Relaxed surfaces of Cr6C3GaLiMg (P3m1)

Miller indices refer to the conventional cell with roughly a = 2.9 Å, c = 19.9 Å. A slab's termination, or an adsorbate's site, needn't be the most stable one. Unless it was free, the lattice is the bulk crystal's, which may come from another functional.

A (0001) slab (3 C, 6 Cr, 1 Ga, 1 Li and 1 Mg atoms, net moment 0.2 μB), relaxed in r2SCAN with the first 7 atoms held:
12
Lattice="2.944 0 0 -1.472 2.5496 0 0 0 31.7518" pbc="T T F"
Cr 1.472 0.85 11.623
Cr 0 1.7 13.842
C 0 0 14.905
Cr 1.472 0.85 15.97
Cr 0 1.7 18.192
C 0 0 19.26
Cr 1.472 0.85 20.298
Mg 1.472 0.85 7.189
Cr 0 1.7 9.529
C 0 0 10.543
Ga 0 1.7 22.381
Li 0 0 24.447
